Relaxed structures: I4/mcm Mo5Si3(110) on P41212 TeO2(110)

3 cells of Mo5Si3(110) on 2 of TeO2(110), with [1-13] along [1-1-1]; the film is strained by +3.6% and −0.9% in the plane and −0.6% along its normal. The learned potential PET-MAD placed the film on the substrate, for up to three pairs of terminations. DFT then relaxed up to 6 Å on each side of the interface, with the rest of the substrate held and the rest of the film rigid, and the same atoms of each slab alone.

The interface (60 Mo, 96 O, 36 Si and 48 Te atoms), relaxed in r2SCAN+rVV10:
240
Lattice="6.7541 7.6001 0 -6.7541 7.6001 0 0 0 50.4" pbc="T T F"
O -1.615 2.938 7.583
O -1.615 10.538 7.583
Te -3.117 9.831 8.28
Te 3.637 9.831 8.28
Te -0.508 7.58 8.388
Te 6.246 7.58 8.388
O -2.409 7.999 8.585
O 4.346 7.999 8.585
O 0.322 1.213 9.506
O -0.55 6.059 9.455
O 0.322 8.813 9.506
O -0.55 13.659 9.455
O -2.956 10.078 10.188
O 3.799 10.078 10.188
O -3.834 5.314 10.292
O 2.92 5.314 10.292
O 1.272 3.252 11.061
O 1.272 10.852 11.061
O -1.398 4.215 11.314
O -1.397 11.815 11.314
Te -3.483 3.938 11.439
Te 3.271 3.938 11.439
Te -0.212 5.653 11.536
Te -0.212 13.253 11.536
Te 0.09 1.887 11.579
Te 0.089 9.486 11.579
Te -3.449 7.555 11.709
Te 3.306 7.555 11.709
O -1.404 7.076 11.938
O 5.351 7.076 11.938
O -5.496 8.042 12.01
O 1.258 8.042 12.01
O -3.836 6.146 12.927
O 2.918 6.145 12.927
O -3.009 8.956 12.928
O 3.745 8.956 12.928
O 0.411 2.395 13.593
O -0.378 5.246 13.636
O 0.411 9.995 13.593
O -0.378 12.846 13.636
O -2.041 3.311 14.55
O 2.041 4.289 14.55
O -2.041 10.911 14.55
O 2.041 11.889 14.55
Te 0 3.8 14.803
Te 0 11.4 14.803
Te -3.531 5.7 14.957
Te 3.223 5.7 14.957
Te -3.223 9.5 14.957
Te 3.531 9.5 14.957
Te 0 0 15.112
Te 0 7.6 15.112
O -4.713 7.111 15.365
O 2.041 7.111 15.365
O -2.041 8.089 15.365
O 4.713 8.089 15.365
O 0.407 1.411 16.293
O -0.407 6.189 16.293
O 0.407 9.011 16.293
O -0.407 13.789 16.293
O -3.784 5.211 16.999
O 2.97 5.211 16.999
O -2.97 9.989 16.999
O 3.784 9.989 16.999
O 1.336 3.311 17.927
O -1.336 4.289 17.927
O 1.336 10.911 17.927
O -1.336 11.889 17.927
Te -3.377 3.8 18.18
Te 3.377 3.8 18.18
Te 0.154 1.9 18.334
Te -0.154 5.7 18.334
Te 0.154 9.5 18.334
Te -0.154 13.3 18.334
Te -3.377 7.6 18.489
Te 3.377 7.6 18.489
O -1.336 7.111 18.742
O 5.418 7.111 18.742
O -5.418 8.089 18.742
O 1.336 8.089 18.742
O -3.784 6.189 19.67
O 2.97 6.189 19.67
O -2.97 9.011 19.67
O 3.784 9.011 19.67
O 0.407 2.389 20.376
O -0.407 5.211 20.376
O 0.407 9.989 20.376
O -0.407 12.811 20.376
O -2.041 3.311 21.304
O 2.041 4.289 21.304
O -2.041 10.911 21.304
O 2.041 11.889 21.304
Te 0 3.8 21.557
Te 0 11.4 21.557
Te -3.531 5.7 21.712
Te 3.223 5.7 21.712
Te -3.223 9.5 21.712
Te 3.531 9.5 21.712
Te 0 0 21.866
Te 0 7.6 21.866
O -4.713 7.111 22.119
O 2.041 7.111 22.119
O -2.041 8.089 22.119
O 4.713 8.089 22.119
O 0.425 1.407 22.99
O -0.389 6.204 23.036
O 0.379 9.028 23.145
O -0.372 13.773 23.14
O -3.844 5.188 23.702
O 2.964 5.263 23.713
O 3.704 10.034 23.707
O -2.865 10.05 23.766
O 1.351 3.261 24.611
O -1.338 4.316 24.717
Te 3.325 3.855 24.896
O 1.254 10.931 24.895
O -1.349 11.975 24.925
Te -3.378 3.853 24.974
Te 0.178 1.844 25.135
Te 0.15 9.425 25.064
Te -0.106 13.376 25.057
Te -0.113 5.683 25.199
Te 3.504 7.772 25.369
O -5.416 7.985 25.443
O -1.239 7.158 25.52
Te -3.342 7.442 25.55
O 5.522 7.148 25.625
O 1.378 8.158 25.642
O -3.727 5.798 26.267
O 3.092 6.228 26.453
O 3.918 9.105 26.532
O 0.462 2.424 27.037
O -0.313 5.131 27.133
O -3.192 8.197 27.304
Te -0.953 3.476 27.89
Te -2.888 10.058 28.007
O -1.018 9.696 28.342
Te 2.575 6.03 28.444
O 4.354 4.928 28.629
Te 1.09 13.662 28.993
O 0.24 3.694 29.387
O 0.667 10.879 29.99
O 0.67 6.241 30.112
O 1.023 1.298 30.159
Si 4.546 5.267 30.283
Si -2.367 7.454 30.375
Mo -0.896 9.762 30.354
Mo 3.473 7.675 30.477
Mo 5.973 7.656 30.494
Si 4.316 10.193 30.47
Mo -0.899 5.042 30.552
Mo -3.463 5.13 30.568
Mo -3.709 9.714 30.563
Mo 0.077 12.426 31.23
Mo 0.033 2.624 31.299
Mo -4.721 7.432 31.335
Mo 2.057 5.32 31.45
Mo -0.045 7.605 31.431
Mo 1.965 10.152 31.379
Mo -2.279 11.428 32.561
Si 2.129 2.822 32.746
Mo 4.489 6.351 32.734
Si 2.2 7.698 32.685
Mo -2.428 8.851 32.723
Mo -2.328 3.808 32.802
Si -0.062 4.972 32.847
Mo -2.344 6.35 32.815
Si 6.715 7.572 32.821
Mo 4.501 8.928 32.791
Si -0.11 10.071 32.818
Si 2.119 12.61 32.754
Mo 0.087 2.547 34.111
Mo 2.097 5.119 34.098
Mo -4.697 7.566 34.119
Mo 0.077 7.612 34.117
Mo 2.072 10.127 34.094
Mo 0.068 12.66 34.11
Si 4.463 5.027 34.959
Si -2.306 7.639 35.019
Si 4.459 10.149 35.03
Mo -3.656 5.065 35.116
Mo 3.105 7.62 35.089
Mo -3.654 10.149 35.079
Mo -0.969 10.152 35.142
Mo -0.934 5.094 35.168
Mo 5.806 7.614 35.169
Si 1.082 1.28 36.126
Si 1.083 3.812 36.129
Si 1.082 6.346 36.126
Si 1.083 8.879 36.129
Si 1.082 11.413 36.126
Si 1.083 13.945 36.129
Mo -0.949 2.541 37.13
Mo 3.116 5.08 37.133
Mo -3.638 7.614 37.133
Mo -0.949 7.607 37.13
Mo 3.116 10.147 37.133
Mo -0.949 12.674 37.13
Si -2.296 5.077 37.256
Si 4.458 7.611 37.256
Si -2.296 10.144 37.256
Mo 2.079 2.544 38.143
Mo 0.085 5.077 38.142
Mo -6.669 7.61 38.142
Mo 2.079 7.611 38.143
Mo 0.085 10.144 38.142
Mo 2.079 12.678 38.143
Si -0.022 2.543 39.51
Mo -2.295 3.812 39.492
Si 2.185 5.075 39.51
Mo -2.294 6.342 39.49
Mo 4.459 6.345 39.492
Si -4.569 7.608 39.51
Si -0.022 7.61 39.51
Mo -2.295 8.878 39.492
Mo 4.46 8.875 39.49
Si 2.185 10.142 39.51
Mo -2.294 11.409 39.49
Si -0.022 12.677 39.51
Mo 2.112 2.544 40.884
Mo 0.051 5.077 40.884
Mo -6.703 7.61 40.884
Mo 2.113 7.61 40.884
Mo 0.051 10.144 40.884
Mo 2.112 12.677 40.884
Mo -0.957 2.542 41.855
Si -2.296 5.076 41.854
Mo 3.115 5.069 41.856
Mo -3.639 7.603 41.856
Mo -0.957 7.609 41.855
Si 4.458 7.61 41.854
Si -2.296 10.143 41.854
Mo 3.115 10.136 41.856
Mo -0.957 12.676 41.855
Si 1.083 1.279 42.856
Si 1.075 3.81 42.864
Si 1.083 6.346 42.856
Si 1.075 8.876 42.864
Si 1.083 11.413 42.856
Si 1.075 13.943 42.864

The strained slab of I4/mcm Mo5Si3(110) alone (60 Mo and 36 Si atoms), relaxed in r2SCAN+rVV10:
96
Lattice="6.7541 7.6001 0 -6.7541 7.6001 0 0 0 25.6" pbc="T T F"
Si 4.478 5.077 6.522
Si -2.276 7.61 6.522
Si 4.477 10.144 6.522
Mo -3.476 5.077 6.738
Mo -1.077 5.078 6.738
Mo 3.278 7.611 6.738
Mo 5.677 7.611 6.738
Mo -3.472 10.144 6.738
Mo -1.073 10.144 6.738
Mo 0.067 2.545 7.654
Mo 2.134 5.077 7.654
Mo -4.62 7.611 7.654
Mo 0.069 7.611 7.654
Mo 2.133 10.144 7.653
Mo 0.068 12.678 7.654
Si 2.218 2.545 8.933
Mo -2.276 3.79 8.946
Si -0.017 5.078 8.934
Mo 4.478 6.324 8.946
Mo -2.276 6.366 8.947
Si 2.218 7.612 8.934
Si 6.738 7.611 8.934
Mo -2.276 8.857 8.946
Mo 4.478 8.899 8.947
Si -0.017 10.145 8.935
Mo -2.276 11.432 8.947
Si 2.218 12.678 8.934
Mo 0.119 2.545 10.274
Mo 2.083 5.078 10.274
Mo -4.671 7.612 10.274
Mo 0.119 7.611 10.274
Mo 2.083 10.145 10.274
Mo 0.119 12.678 10.274
Si 4.478 5.078 11.195
Si -2.276 7.611 11.195
Si 4.478 10.145 11.195
Mo -3.641 5.078 11.298
Mo -0.91 5.077 11.299
Mo 3.113 7.611 11.298
Mo 5.844 7.611 11.299
Mo -3.641 10.145 11.297
Mo -0.91 10.144 11.3
Si 1.101 1.279 12.31
Si 1.102 3.812 12.312
Si 1.101 6.346 12.31
Si 1.102 8.878 12.312
Si 1.101 11.413 12.31
Si 1.102 13.945 12.312
Mo -0.93 2.54 13.315
Mo 3.135 5.08 13.317
Mo -3.619 7.613 13.317
Mo -0.93 7.607 13.315
Mo 3.135 10.147 13.317
Mo -0.93 12.674 13.315
Si -2.277 5.077 13.44
Si 4.478 7.61 13.44
Si -2.277 10.144 13.44
Mo 2.098 2.544 14.327
Mo 0.104 5.077 14.326
Mo -6.65 7.61 14.326
Mo 2.098 7.611 14.327
Mo 0.104 10.143 14.326
Mo 2.098 12.677 14.327
Si -0.003 2.543 15.694
Mo -2.276 3.811 15.676
Si 2.204 5.075 15.694
Mo -2.275 6.342 15.674
Mo 4.478 6.345 15.676
Si -4.55 7.608 15.694
Si -0.003 7.61 15.694
Mo -2.276 8.878 15.676
Mo 4.479 8.875 15.674
Si 2.204 10.141 15.694
Mo -2.275 11.408 15.674
Si -0.003 12.676 15.694
Mo 2.131 2.543 17.068
Mo 0.07 5.077 17.067
Mo -6.684 7.61 17.067
Mo 2.131 7.61 17.068
Mo 0.07 10.143 17.067
Mo 2.131 12.677 17.068
Mo -0.938 2.542 18.039
Si -2.277 5.076 18.038
Mo 3.134 5.069 18.04
Mo -3.62 7.602 18.04
Mo -0.938 7.609 18.039
Si 4.477 7.609 18.038
Si -2.277 10.143 18.038
Mo 3.134 10.136 18.04
Mo -0.938 12.675 18.039
Si 1.102 1.279 19.041
Si 1.094 3.809 19.048
Si 1.102 6.346 19.041
Si 1.094 8.876 19.048
Si 1.102 11.412 19.041
Si 1.094 13.943 19.048

The interface (60 Mo, 96 O, 36 Si and 48 Te atoms), relaxed in r2SCAN+rVV10:
240
Lattice="6.7541 7.6001 0 -6.7541 7.6001 0 0 0 48" pbc="T T F"
O -1.953 8.599 6.549
O 4.801 8.599 6.549
Te 0.072 0.448 7.012
Te 0.072 8.049 7.012
Te -3.47 9.582 7.017
Te 3.284 9.582 7.017
O -4.538 8.049 7.281
O 2.216 8.049 7.281
O 0.128 1.951 8.125
O 0.128 9.551 8.125
O -0.343 6.646 8.15
O -0.343 14.246 8.15
O -3.023 9.997 8.828
O 3.731 9.997 8.828
O -3.843 5.323 8.891
O 2.911 5.323 8.891
O -1.318 4.394 9.636
O -1.318 11.994 9.636
O 1.33 3.455 9.978
O 1.33 11.055 9.978
Te -3.39 4.003 10.054
Te 3.365 4.003 10.054
Te -0.14 5.776 10.147
Te -0.14 13.376 10.147
Te 0.114 2.041 10.252
Te -3.392 7.571 10.342
Te 3.362 7.571 10.342
Te 0.114 9.641 10.252
O -5.483 8.149 10.421
O 1.271 8.149 10.421
O -1.395 7.1 10.703
O 5.359 7.1 10.703
O -3.886 6.176 11.551
O 2.868 6.176 11.551
O -3.049 8.986 11.567
O 3.705 8.986 11.567
O -0.398 5.154 12.186
O -0.398 12.754 12.186
O 0.426 2.323 12.327
O 0.426 9.923 12.327
O -2.041 3.311 13.193
O 2.041 4.289 13.193
O -2.041 10.911 13.193
O 2.041 11.889 13.193
Te 0 3.8 13.446
Te 0 11.4 13.446
Te -3.531 5.7 13.6
Te 3.223 5.7 13.6
Te -3.223 9.5 13.6
Te 3.531 9.5 13.6
Te 0 0 13.754
Te 0 7.6 13.754
O -4.713 7.111 14.007
O 2.041 7.111 14.007
O -2.041 8.089 14.007
O 4.713 8.089 14.007
O 0.407 1.411 14.936
O -0.407 6.189 14.936
O 0.407 9.011 14.936
O -0.407 13.789 14.936
O -3.784 5.211 15.641
O 2.97 5.211 15.641
O -2.97 9.989 15.641
O 3.784 9.989 15.641
O 1.336 3.311 16.57
O -1.336 4.289 16.57
O 1.336 10.911 16.57
O -1.336 11.889 16.57
Te -3.377 3.8 16.823
Te 3.377 3.8 16.823
Te 0.154 1.9 16.977
Te -0.154 5.7 16.977
Te 0.154 9.5 16.977
Te -0.154 13.3 16.977
Te -3.377 7.6 17.131
Te 3.377 7.6 17.131
O -1.336 7.111 17.384
O 5.418 7.111 17.384
O -5.418 8.089 17.384
O 1.336 8.089 17.384
O -3.784 6.189 18.313
O 2.97 6.189 18.313
O -2.97 9.011 18.313
O 3.784 9.011 18.313
O 0.407 2.389 19.018
O -0.407 5.211 19.018
O 0.407 9.989 19.018
O -0.407 12.811 19.018
O -2.041 3.311 19.947
O 2.041 4.289 19.947
O -2.041 10.911 19.947
O 2.041 11.889 19.947
Te 0 3.8 20.2
Te 0 11.4 20.2
Te -3.531 5.7 20.354
Te 3.223 5.7 20.354
Te -3.223 9.5 20.354
Te 3.531 9.5 20.354
Te 0 0 20.508
Te 0 7.6 20.508
O -4.713 7.111 20.761
O 2.041 7.111 20.761
O -2.041 8.089 20.761
O 4.713 8.089 20.761
O 0.394 9.05 21.615
O -0.38 13.808 21.688
O 0.377 1.451 21.763
O -0.424 6.227 21.81
O 2.906 5.067 22.342
O 3.932 9.901 22.31
O -3.715 5.061 22.372
O -2.998 9.975 22.379
O -1.26 11.883 23.289
O -1.167 4.152 23.37
O 1.421 10.729 23.394
Te -0.014 5.633 23.65
Te 3.442 11.202 23.55
Te 0.229 1.738 23.707
O 1.392 3.19 23.687
Te 0.195 9.319 23.748
Te -3.262 11.415 23.653
Te -0.01 13.227 23.76
Te 3.509 7.465 23.905
O 1.274 7.797 23.88
Te -3.217 7.639 23.997
O -5.281 7.988 24.098
O 5.649 7.068 24.225
O -1.26 6.747 24.492
O 3.702 8.986 24.946
O 3.133 6.004 24.978
O -2.797 9 25.097
O -3.815 6.265 25.302
O 0.432 9.641 25.776
O -0.104 12.516 25.758
Te -2.746 5.079 26.438
O 2.52 11.404 26.361
Te 0.641 11.172 26.809
O -2.311 10.799 27.402
Te 2.477 7.343 27.907
Te -4.25 7.787 28.015
O -0.879 4.426 28.242
O -0.94 6.941 28.31
O 2.024 4.458 28.907
Mo -2.109 10.771 29.1
O 2.455 12.039 29.125
Si -0.929 3.007 29.186
Mo -2.543 5.726 29.151
Mo 0.534 5.768 29.267
Si -0.806 8.389 29.25
Si -0.947 13.398 29.364
Mo 0.268 0.693 29.504
Mo 4.513 8.355 29.475
Mo 0.436 10.927 29.483
Mo 3.329 5.646 30.03
Mo -5.237 5.959 30.204
Mo 1.411 3.238 30.344
Mo 1.473 8.321 30.308
Mo 3.507 10.8 30.348
Mo -3.133 8.39 30.374
Mo -0.888 4.475 31.58
Si -3.114 5.844 31.636
Si 1.4 5.859 31.636
Mo -0.88 7.061 31.569
Si -3.116 10.884 31.598
Mo -0.886 2.003 31.727
Mo 5.827 7.049 31.685
Si -5.358 8.333 31.686
Si 3.579 8.305 31.71
Mo -0.889 9.573 31.718
Si 1.372 10.696 31.739
Mo -0.865 12.13 31.666
Mo 1.506 13.378 32.937
Mo 1.507 3.237 32.997
Mo 3.502 5.765 33
Mo -3.264 8.319 33.047
Mo 1.493 8.298 33.035
Mo 3.492 10.828 33.001
Si -0.883 3.317 33.906
Si -0.885 8.235 33.897
Si -0.878 13.368 33.917
Mo 0.469 0.695 34.033
Mo -2.241 5.777 34.002
Mo 0.464 5.751 33.994
Mo -2.26 10.841 34.021
Mo 4.507 8.302 34.055
Mo 0.46 10.867 34.053
Si 2.487 4.506 35.028
Si -4.267 7.039 35.028
Si 2.485 7.04 35.025
Si -4.269 9.573 35.025
Si 2.487 9.572 35.028
Si 2.485 12.107 35.025
Mo -2.235 3.241 36.032
Mo 0.454 3.235 36.03
Mo 4.52 5.774 36.032
Mo -2.235 8.307 36.032
Mo 0.454 8.301 36.03
Mo 0.454 13.368 36.03
Si -0.892 5.771 36.156
Si 5.862 8.305 36.156
Si -0.892 10.838 36.156
Mo -3.271 5.771 37.043
Mo 1.488 5.771 37.041
Mo -5.266 8.304 37.041
Mo 3.483 8.305 37.043
Mo -3.271 10.838 37.043
Mo 1.488 10.838 37.041
Mo -0.891 1.969 38.39
Si 1.382 3.237 38.41
Mo -0.892 4.505 38.391
Si 3.589 5.769 38.409
Mo -0.891 7.036 38.39
Mo 5.863 7.039 38.391
Si -3.165 8.302 38.409
Si 1.382 8.304 38.41
Mo -0.892 9.572 38.391
Si 3.589 10.835 38.409
Mo -0.891 12.102 38.39
Si 1.382 13.37 38.41
Mo -3.238 5.771 39.783
Mo 1.455 5.771 39.783
Mo -5.299 8.304 39.783
Mo 3.516 8.304 39.783
Mo -3.238 10.838 39.783
Mo 1.455 10.837 39.783
Mo -2.235 3.23 40.755
Mo 0.446 3.236 40.754
Si -0.893 5.77 40.754
Mo 4.519 5.763 40.755
Mo -2.235 8.297 40.755
Mo 0.446 8.303 40.754
Si 5.862 8.303 40.754
Si -0.893 10.837 40.754
Mo 0.446 13.37 40.754
Si 2.479 4.503 41.763
Si -4.275 7.037 41.763
Si 2.487 7.04 41.756
Si -4.267 9.573 41.756
Si 2.479 9.57 41.763
Si 2.487 12.106 41.756

The interface (60 Mo, 96 O, 36 Si and 48 Te atoms), relaxed in r2SCAN+rVV10:
240
Lattice="6.7541 7.6001 0 -6.7541 7.6001 0 0 0 50.4" pbc="T T F"
O -1.615 2.938 7.469
O -1.615 10.538 7.469
Te -3.117 9.831 8.165
Te 3.637 9.831 8.165
Te -0.508 7.58 8.274
Te 6.246 7.58 8.274
O -2.409 7.999 8.471
O 4.346 7.999 8.471
O -0.55 6.059 9.341
O -0.55 13.659 9.341
O 0.322 1.213 9.391
O 0.322 8.813 9.391
O -2.956 10.078 10.074
O 3.799 10.078 10.074
O -3.834 5.314 10.177
O 2.92 5.314 10.177
O 1.272 3.252 10.946
O 1.272 10.852 10.946
O -1.398 4.215 11.199
O -1.397 11.815 11.199
Te -3.483 3.938 11.325
Te 3.271 3.938 11.325
Te -0.212 5.653 11.422
Te -0.212 13.253 11.422
Te 0.09 1.887 11.465
Te 0.089 9.486 11.465
Te -3.449 7.555 11.594
Te 3.306 7.555 11.594
O -1.404 7.076 11.823
O 5.351 7.076 11.823
O -5.496 8.042 11.895
O 1.258 8.042 11.895
O -3.836 6.146 12.812
O 2.918 6.145 12.812
O -3.009 8.956 12.814
O 3.745 8.956 12.814
O 0.411 2.395 13.479
O -0.378 5.246 13.522
O 0.411 9.995 13.479
O -0.378 12.846 13.522
O -2.041 3.311 14.436
O 2.041 4.289 14.436
O -2.041 10.911 14.436
O 2.041 11.889 14.436
Te 0 3.8 14.689
Te 0 11.4 14.689
Te -3.531 5.7 14.843
Te 3.223 5.7 14.843
Te -3.223 9.5 14.843
Te 3.531 9.5 14.843
Te 0 0 14.997
Te 0 7.6 14.997
O -4.713 7.111 15.25
O 2.041 7.111 15.25
O -2.041 8.089 15.25
O 4.713 8.089 15.25
O 0.407 1.411 16.179
O -0.407 6.189 16.179
O 0.407 9.011 16.179
O -0.407 13.789 16.179
O -3.784 5.211 16.884
O 2.97 5.211 16.884
O -2.97 9.989 16.884
O 3.784 9.989 16.884
O 1.336 3.311 17.813
O -1.336 4.289 17.813
O 1.336 10.911 17.813
O -1.336 11.889 17.813
Te -3.377 3.8 18.066
Te 3.377 3.8 18.066
Te 0.154 1.9 18.22
Te -0.154 5.7 18.22
Te 0.154 9.5 18.22
Te -0.154 13.3 18.22
Te -3.377 7.6 18.374
Te 3.377 7.6 18.374
O -1.336 7.111 18.627
O 5.418 7.111 18.627
O -5.418 8.089 18.627
O 1.336 8.089 18.627
O -3.784 6.189 19.556
O 2.97 6.189 19.556
O -2.97 9.011 19.556
O 3.784 9.011 19.556
O 0.407 2.389 20.261
O -0.407 5.211 20.261
O 0.407 9.989 20.261
O -0.407 12.811 20.261
O -2.041 3.311 21.19
O 2.041 4.289 21.19
O -2.041 10.911 21.19
O 2.041 11.889 21.19
Te 0 3.8 21.443
Te 0 11.4 21.443
Te -3.531 5.7 21.597
Te 3.223 5.7 21.597
Te -3.223 9.5 21.597
Te 3.531 9.5 21.597
Te 0 0 21.751
Te 0 7.6 21.751
O -4.713 7.111 22.004
O 2.041 7.111 22.004
O -2.041 8.089 22.004
O 4.713 8.089 22.004
O 0.4 1.431 22.935
O -0.422 13.769 22.898
O -0.463 6.204 22.965
O 0.417 8.982 22.968
O -3.732 5.141 23.621
O 2.98 5.158 23.627
O -2.948 9.963 23.632
O 3.836 9.952 23.625
O -1.272 11.871 24.498
O 1.405 3.273 24.713
O -1.214 4.249 24.704
O 1.386 10.86 24.695
Te 3.432 11.333 24.836
Te -3.304 11.369 24.843
Te -0.059 5.723 24.938
Te -0.104 13.318 24.894
Te 0.183 1.851 24.959
Te 0.178 9.447 25.055
O 5.542 7.188 25.32
Te -3.287 7.786 25.342
O -5.336 8.071 25.279
Te 3.469 7.739 25.448
O 1.38 8.078 25.504
O -1.27 6.981 25.635
O -2.865 9.3 26.268
O 3.928 9.316 26.284
O -3.865 6.733 26.902
O -0.459 12.82 26.891
O 0.318 2.157 27.144
O 0.232 5.146 27.059
O 3.307 6.713 27.073
O 0.2 9.978 27.112
O 2.268 11.815 27.473
Te 0.434 11.606 27.983
Te 0.417 3.688 28.154
Te -3.114 5.525 28.236
O 2.286 3.769 28.597
Te 4.232 7.51 28.796
O 0.86 13.774 29.282
O 0.962 7.627 29.599
Si -2.382 7.723 29.734
Si -2.297 12.598 29.689
Si 4.266 10.223 29.826
Mo -4.392 6.424 30.533
Mo 2.338 3.827 30.602
Si 0.884 6.218 30.601
Mo 2.413 8.777 30.6
Si 0.92 1.462 30.724
Mo -0.436 3.817 30.685
Mo -0.417 14.078 30.683
Mo -0.364 8.73 30.759
Si 0.911 10.973 30.75
Mo -3.546 4.022 31.581
Mo 3.342 6.292 31.597
Mo 5.296 8.752 31.646
Mo -3.425 8.959 31.599
Mo -1.444 11.343 31.632
Mo -1.492 6.226 31.675
Mo 0.884 12.637 32.865
Mo 0.916 2.542 32.999
Si -1.356 3.766 32.999
Si 3.18 3.815 33.006
Mo 0.931 5.075 33.008
Si 5.39 6.304 33.013
Si -3.614 6.386 32.976
Mo 0.89 7.548 32.957
Mo -5.842 7.614 32.968
Si 3.152 8.79 32.969
Si -1.347 8.891 33.014
Mo 0.952 10.103 33.074
Mo -1.462 6.328 34.33
Mo 3.287 6.319 34.34
Mo -3.463 8.858 34.338
Mo 5.27 8.857 34.317
Mo -1.447 11.397 34.34
Mo 3.291 11.401 34.304
Si 0.909 1.257 35.23
Si 0.921 6.354 35.24
Si 0.929 11.491 35.224
Mo -0.424 3.788 35.355
Mo 2.27 3.784 35.354
Mo -4.484 6.317 35.354
Mo -0.424 8.854 35.355
Mo 2.27 8.85 35.354
Mo -0.424 13.921 35.355
Si -2.454 5.055 36.357
Si 4.298 5.054 36.359
Si -2.456 7.587 36.359
Si 4.3 7.588 36.357
Si -2.454 10.122 36.357
Si 4.298 10.121 36.359
Mo -0.423 1.249 37.361
Mo -0.423 6.316 37.361
Mo 2.266 6.322 37.364
Mo -4.488 8.856 37.364
Mo -0.423 11.383 37.361
Mo 2.266 11.389 37.364
Si 0.923 3.786 37.487
Si 0.923 8.853 37.487
Si 0.923 13.919 37.487
Mo -1.458 3.791 38.385
Mo 3.304 3.782 38.385
Mo -3.45 6.315 38.385
Mo 5.296 6.324 38.385
Mo 3.304 8.848 38.385
Mo -1.458 8.857 38.385
Mo 0.936 2.535 39.733
Mo 0.907 5.035 39.731
Si -1.352 6.286 39.718
Si 3.195 6.346 39.716
Mo -5.847 7.569 39.731
Mo 0.936 7.601 39.733
Si 5.402 8.819 39.718
Si -3.559 8.879 39.716
Mo 0.907 10.102 39.731
Si -1.352 11.352 39.718
Si 3.195 11.412 39.716
Mo 0.936 12.668 39.733
Mo -1.446 3.644 41.121
Mo 3.29 3.927 41.123
Mo 5.308 6.178 41.121
Mo -3.464 6.46 41.123
Mo -1.446 8.711 41.121
Mo 3.29 8.993 41.123
Mo -0.404 1.235 42
Mo -0.404 6.302 42
Mo 2.263 6.325 42
Mo -4.491 8.858 42
Mo -0.404 11.368 42
Mo 2.263 11.392 42
Si 0.923 3.783 42.075
Si 0.923 8.85 42.075
Si 0.923 13.917 42.075
Si -2.451 5.055 42.908
Si 4.303 7.588 42.908
Si -2.451 10.121 42.908

The strained slab of I4/mcm Mo5Si3(110) alone (60 Mo and 36 Si atoms), relaxed in r2SCAN+rVV10:
96
Lattice="6.7541 7.6001 0 -6.7541 7.6001 0 0 0 26.88" pbc="T T F"
Si 4.297 5.136 6.873
Si -2.457 7.669 6.873
Si 4.297 10.203 6.873
Si 0.923 1.337 7.668
Si 0.923 6.403 7.667
Si 0.923 11.47 7.667
Mo -0.437 3.84 7.839
Mo 2.279 3.897 7.838
Mo -4.475 6.432 7.838
Mo -0.437 8.907 7.84
Mo 2.28 8.965 7.838
Mo -0.437 13.974 7.839
Mo -3.435 4.002 8.708
Mo -1.474 6.273 8.708
Mo 3.319 6.535 8.708
Mo 5.281 8.806 8.707
Mo -3.435 9.068 8.708
Mo -1.473 11.34 8.708
Mo 0.889 2.576 10.046
Mo 0.956 5.164 10.046
Mo 0.89 7.643 10.046
Mo -5.799 7.697 10.046
Mo 0.955 10.231 10.046
Mo 0.889 12.71 10.046
Si -1.323 3.873 10.098
Si 3.168 3.868 10.097
Si -3.586 6.401 10.097
Si 5.431 6.407 10.098
Si -1.323 8.94 10.098
Si 3.168 8.935 10.097
Mo -1.459 6.396 11.393
Mo 3.304 6.412 11.393
Mo -3.45 8.945 11.393
Mo 5.295 8.929 11.393
Mo -1.459 11.463 11.393
Mo 3.304 11.479 11.393
Si 0.922 1.337 12.312
Si 0.922 6.404 12.312
Si 0.922 11.47 12.312
Mo -0.425 3.872 12.434
Mo 2.269 3.868 12.433
Mo -4.485 6.401 12.433
Mo -0.425 8.938 12.434
Mo 2.269 8.934 12.433
Mo -0.425 14.005 12.434
Si -2.455 5.139 13.436
Si 4.298 5.138 13.439
Si -2.457 7.671 13.439
Si 4.299 7.672 13.436
Si -2.455 10.206 13.436
Si 4.298 10.205 13.439
Mo -0.424 1.333 14.441
Mo -0.424 6.4 14.441
Mo 2.265 6.406 14.443
Mo -4.489 8.94 14.443
Mo -0.424 11.467 14.441
Mo 2.265 11.473 14.443
Si 0.922 3.87 14.567
Si 0.922 8.937 14.567
Si 0.922 14.003 14.567
Mo -1.459 3.874 15.464
Mo 3.303 3.866 15.464
Mo -3.451 6.399 15.464
Mo 5.295 6.408 15.464
Mo -1.459 8.941 15.464
Mo 3.303 8.932 15.464
Mo 0.935 2.619 16.813
Mo 0.907 5.119 16.811
Si -1.352 6.37 16.797
Si 3.195 6.429 16.796
Mo -5.848 7.652 16.811
Mo 0.935 7.685 16.813
Si 5.402 8.903 16.797
Si -3.56 8.963 16.796
Mo 0.906 10.186 16.811
Si -1.353 11.437 16.797
Si 3.194 11.496 16.796
Mo 0.935 12.752 16.813
Mo -1.447 3.728 18.201
Mo 3.289 4.011 18.202
Mo 5.307 6.262 18.201
Mo -3.465 6.544 18.202
Mo -1.447 8.795 18.201
Mo 3.289 9.077 18.202
Mo -0.405 1.319 19.079
Mo -0.405 6.386 19.079
Mo 2.263 6.409 19.08
Mo -4.492 8.943 19.08
Mo -0.405 11.452 19.079
Mo 2.263 11.476 19.08
Si 0.923 3.867 19.154
Si 0.923 8.934 19.154
Si 0.923 14.001 19.154
Si -2.451 5.139 19.988
Si 4.303 7.672 19.988
Si -2.451 10.205 19.988
